Relaxed structures: Fm-3m LaS(100) on I4/mmm WSi2(001)

5 cells of LaS(100) on 8 of WSi2(001), with [031] along [110]; the film is strained by −2.3% and −2.3% in the plane and +0.9% along its normal. The learned potential PET-MAD placed the film on the substrate, for up to three pairs of terminations. DFT then relaxed up to 6 Å on each side of the interface, with the rest of the substrate held and the rest of the film rigid, and the same atoms of each slab alone.

The interface (20 La, 20 S, 48 Si and 24 W atoms), relaxed in r2SCAN+rVV10:
112
Lattice="6.4072 6.4072 0 -6.4072 6.4072 0 0 0 35.84" pbc="T T F"
Si -1.596 1.6 6.755
Si -4.8 4.804 6.755
Si -1.596 4.804 6.755
Si 1.607 4.804 6.755
Si -4.8 8.007 6.755
Si -1.596 8.007 6.755
Si 1.607 8.007 6.755
Si -1.596 11.211 6.755
W -3.201 3.203 8.032
W 0.003 3.203 8.032
W -6.405 6.407 8.032
W -3.201 6.407 8.032
W 0.003 6.407 8.032
W 3.206 6.407 8.032
W -3.201 9.61 8.032
W 0.003 9.61 8.032
Si -1.598 1.6 9.282
Si -4.802 4.804 9.282
Si -1.598 4.804 9.282
Si 1.605 4.804 9.282
Si -4.802 8.007 9.282
Si -1.598 8.007 9.282
Si 1.605 8.007 9.282
Si -1.598 11.211 9.282
Si -3.202 3.203 10.587
Si 0.001 3.203 10.587
Si -6.406 6.406 10.587
Si -3.202 6.406 10.587
Si 0.001 6.406 10.587
Si 3.205 6.406 10.587
Si -3.202 9.61 10.587
Si 0.001 9.61 10.587
W -1.602 1.602 11.877
W 1.602 1.602 11.877
W -4.805 4.805 11.877
W -1.602 4.805 11.877
W 1.602 4.805 11.877
W 4.805 4.805 11.877
W -1.602 8.009 11.877
W 1.602 8.009 11.877
Si 0 0 13.201
Si -3.204 3.204 13.189
Si -0.002 3.19 13.188
Si 3.203 3.203 13.188
Si -3.19 6.405 13.188
Si 0 6.407 13.201
Si 3.19 6.409 13.188
Si 0.002 9.624 13.189
Si -4.772 4.842 14.509
Si -1.566 4.771 14.51
Si 1.578 4.792 14.501
Si 4.793 4.828 14.501
Si -4.793 7.985 14.501
Si -1.578 8.023 14.501
Si 1.565 8.042 14.509
Si 4.771 7.972 14.509
W -0.011 3.132 15.743
W 3.203 3.203 15.73
W -3.133 6.396 15.743
W 3.132 6.418 15.744
W 3.203 9.61 15.726
W 0.013 9.682 15.744
W -0.001 0 15.825
W -0.001 6.407 15.825
Si 1.444 4.629 17.039
Si 4.631 4.96 17.038
Si -4.63 7.849 17.042
Si -1.443 8.185 17.041
Si -1.625 4.723 17.114
Si -4.724 4.792 17.113
Si 4.726 8.032 17.114
Si 1.62 8.083 17.114
La 3.193 9.607 19.411
La -2.021 6.921 19.549
La 0.507 2.004 19.551
La 1.998 5.886 19.556
La -0.528 10.8 19.555
S 3.193 3.2 20.227
S -0.602 4.523 20.337
S -4.538 5.812 20.338
S 4.517 6.994 20.336
S 0.58 8.283 20.337
S 0.63 1.923 23.037
S 1.916 5.76 23.036
S -1.94 7.043 23.037
S -0.654 10.881 23.037
La 3.192 3.198 23.062
La -0.655 4.482 23.136
La -4.5 5.759 23.136
La 4.476 7.045 23.136
La 0.631 8.321 23.136
S 3.192 9.605 23.055
La 0.629 1.917 26.078
S 3.191 3.198 26.072
S -0.653 4.48 26.072
S -4.497 5.761 26.072
La 1.911 5.761 26.078
La -1.934 7.043 26.078
S 4.473 7.043 26.072
S 0.628 8.324 26.072
La 3.192 9.606 26.078
La -0.652 10.887 26.078
La 3.192 3.2 28.903
La -0.652 4.481 28.903
La -4.496 5.763 28.903
La 4.474 7.044 28.903
La 0.629 8.325 28.903
S 0.63 1.918 29.161
S 1.912 5.762 29.161
S -1.933 7.044 29.161
S 3.193 9.607 29.161
S -0.651 10.888 29.161

The strained slab of Fm-3m LaS(100) alone (20 La and 20 S atoms), relaxed in r2SCAN+rVV10:
40
Lattice="6.4072 6.4072 0 -6.4072 6.4072 0 0 0 22.4" pbc="T T F"
S 3.188 3.194 6.608
S -0.657 4.476 6.608
S -4.501 5.757 6.608
S 4.469 7.039 6.608
S 0.625 8.32 6.608
La 0.625 1.913 6.88
La 1.906 5.757 6.88
La -1.938 7.039 6.88
La 3.188 9.601 6.88
La -0.657 10.883 6.88
La 3.188 3.193 9.645
La -0.657 4.475 9.645
La -4.501 5.756 9.645
La 4.469 7.038 9.645
La 0.625 8.319 9.645
S 0.625 1.912 9.74
S 1.906 5.756 9.74
S -1.938 7.038 9.74
S 3.188 9.6 9.74
S -0.657 10.882 9.74
La 0.625 1.91 12.668
S 3.187 3.192 12.662
S -0.657 4.473 12.662
S -4.501 5.754 12.662
La 1.907 5.754 12.668
La -1.938 7.036 12.668
S 4.469 7.036 12.662
S 0.624 8.317 12.662
La 3.188 9.599 12.668
La -0.656 10.88 12.668
La 3.188 3.193 15.493
La -0.656 4.474 15.493
La -4.5 5.756 15.493
La 4.47 7.037 15.493
La 0.625 8.319 15.493
S 0.626 1.911 15.751
S 1.908 5.755 15.751
S -1.936 7.037 15.751
S 3.189 9.6 15.751
S -0.655 10.881 15.751
